Relaxed structures: R-3m Bi(0001) on P4/nmm BiOF(001)

5 cells of Bi(0001) on 6 of BiOF(001), with [10-10] along [100]; the film is strained by −1.1% and −4.8% in the plane and +4.7% along its normal. The learned potential PET-MAD placed the film on the substrate, for up to three pairs of terminations. DFT then relaxed up to 6 Å on each side of the interface, with the rest of the substrate held and the rest of the film rigid, and the same atoms of each slab alone.

The interface (Bi66F36O36), relaxed in r2SCAN+rVV10:
138
Lattice="-7.4578 0 0 -3.7289 -11.1867 0 0 0 43.2" pbc="T T F"
F -9.186 -11.014 6.808
F -5.457 -11.014 6.808
F -9.186 -7.285 6.808
F -5.457 -7.285 6.808
F -5.457 -3.556 6.808
F -1.728 -3.556 6.808
Bi -7.56 -9.441 7.632
Bi -3.831 -9.441 7.632
Bi -7.56 -5.712 7.632
Bi -3.831 -5.712 7.632
Bi -7.56 -1.983 7.632
Bi -3.831 -1.983 7.632
O -9.342 -9.34 8.94
O -5.614 -9.34 8.94
O -7.473 -7.48 8.939
O -3.744 -7.48 8.939
O -5.614 -5.611 8.94
O -1.885 -5.611 8.94
O -7.473 -3.751 8.939
O -3.744 -3.751 8.939
O -5.614 -1.882 8.94
O -1.885 -1.882 8.94
O -3.744 -0.022 8.939
O -0.016 -0.022 8.939
Bi -9.367 -7.518 10.228
Bi -5.639 -7.518 10.228
Bi -5.639 -3.789 10.228
Bi -1.91 -3.789 10.228
Bi -5.639 -0.06 10.228
Bi -1.91 -0.06 10.228
F -7.409 -9.249 11.101
F -3.68 -9.249 11.101
F -7.409 -5.52 11.101
F -3.68 -5.52 11.101
F -7.409 -1.791 11.101
F -3.68 -1.791 11.101
F -9.322 -7.458 12.981
F -5.593 -7.458 12.981
F -5.593 -3.729 12.981
F -1.864 -3.729 12.981
F -5.593 0 12.981
F -1.864 0 12.981
Bi -7.458 -9.322 13.831
Bi -3.729 -9.322 13.831
Bi -7.458 -5.593 13.831
Bi -3.729 -5.593 13.831
Bi -7.458 -1.864 13.831
Bi -3.729 -1.864 13.831
O -9.322 -9.322 15.129
O -5.593 -9.322 15.129
O -7.458 -7.458 15.129
O -3.729 -7.458 15.129
O -5.593 -5.593 15.129
O -1.864 -5.593 15.129
O -7.458 -3.729 15.129
O -3.729 -3.729 15.129
O -5.593 -1.864 15.129
O -1.864 -1.864 15.129
O -3.729 0 15.129
O 0 0 15.129
Bi -9.322 -7.458 16.426
Bi -5.593 -7.458 16.426
Bi -5.593 -3.729 16.426
Bi -1.864 -3.729 16.426
Bi -5.593 0 16.426
Bi -1.864 0 16.426
F -7.458 -9.322 17.276
F -3.729 -9.322 17.276
F -7.458 -5.593 17.276
F -3.729 -5.593 17.276
F -7.458 -1.864 17.276
F -3.729 -1.864 17.276
F -5.708 -7.457 19.162
F -9.122 -7.444 19.156
F -5.396 -3.744 19.168
F -1.977 -3.732 19.162
F -5.739 0.001 19.169
F -1.723 0 19.169
Bi -3.718 -9.388 20.023
Bi -7.434 -9.255 20.024
Bi -7.433 -5.652 20.02
Bi -3.704 -5.534 20.018
Bi -3.705 -1.931 20.024
Bi -7.449 -1.797 20.02
O -9.301 -9.323 21.286
O -7.414 -7.453 21.336
O -3.718 -7.464 21.283
O -9.286 -5.592 21.32
O -5.556 -5.585 21.319
O -7.444 -3.722 21.286
O -3.687 -3.735 21.337
O -5.574 -1.863 21.284
O -3.697 -0.001 21.276
O -0.013 -0.001 21.335
O -5.574 -9.316 21.353
O -1.846 -1.862 21.354
Bi -5.663 -11.182 22.604
Bi -9.399 -7.488 22.621
Bi -5.509 -7.419 22.593
Bi -1.78 -3.76 22.592
Bi -5.669 -3.694 22.626
Bi -5.5 0 22.62
F -7.517 -9.576 23.427
F -3.661 -5.854 23.431
F -7.385 -5.323 23.437
F -3.788 -1.606 23.425
F -3.562 -9.083 23.452
F -7.287 -2.099 23.452
Bi -9.096 -11.164 26.239
Bi -5.403 -8.937 26.172
Bi -9.089 -6.69 26.206
Bi -5.358 -4.454 26.209
Bi -1.676 -2.211 26.17
Bi -4.189 -11.168 27.843
Bi -4.166 -6.717 27.842
Bi -7.895 -4.429 27.841
Bi -7.889 -8.919 27.886
Bi -4.16 -2.224 27.887
Bi -6.749 -11.154 30.433
Bi -3.021 -8.918 30.429
Bi -6.748 -6.677 30.429
Bi -3.019 -4.444 30.429
Bi -6.751 -2.203 30.429
Bi -9.27 -11.154 32.093
Bi -5.541 -8.916 32.093
Bi -9.27 -6.679 32.093
Bi -5.541 -4.442 32.093
Bi -1.812 -2.204 32.093
Bi -4.377 -11.141 34.716
Bi -8.105 -8.904 34.716
Bi -4.377 -6.667 34.716
Bi -8.105 -4.429 34.716
Bi -4.377 -2.192 34.716
Bi -6.895 -11.143 36.382
Bi -3.166 -8.905 36.382
Bi -6.895 -6.668 36.382
Bi -3.166 -4.431 36.382
Bi -6.895 -2.193 36.382

The strained slab of R-3m Bi(0001) alone (Bi30), relaxed in r2SCAN+rVV10:
30
Lattice="-7.4578 0 0 -3.7289 -11.1867 0 0 0 24" pbc="T T F"
Bi -9.102 -11.163 6.877
Bi -5.373 -8.926 6.877
Bi -9.102 -6.688 6.877
Bi -5.373 -4.451 6.877
Bi -1.644 -2.214 6.877
Bi -4.162 -11.165 8.545
Bi -7.891 -8.928 8.545
Bi -4.162 -6.69 8.545
Bi -7.891 -4.453 8.545
Bi -4.162 -2.216 8.545
Bi -6.71 -11.163 11.175
Bi -2.982 -8.925 11.175
Bi -6.71 -6.688 11.175
Bi -2.982 -4.451 11.175
Bi -6.71 -2.213 11.175
Bi -9.232 -11.165 12.834
Bi -5.503 -8.928 12.834
Bi -9.232 -6.69 12.834
Bi -5.503 -4.453 12.834
Bi -1.774 -2.216 12.834
Bi -4.338 -11.152 15.457
Bi -8.067 -8.915 15.457
Bi -4.338 -6.678 15.457
Bi -8.067 -4.44 15.457
Bi -4.338 -2.203 15.457
Bi -6.857 -11.154 17.123
Bi -3.128 -8.917 17.123
Bi -6.857 -6.679 17.123
Bi -3.128 -4.442 17.123
Bi -6.857 -2.205 17.123
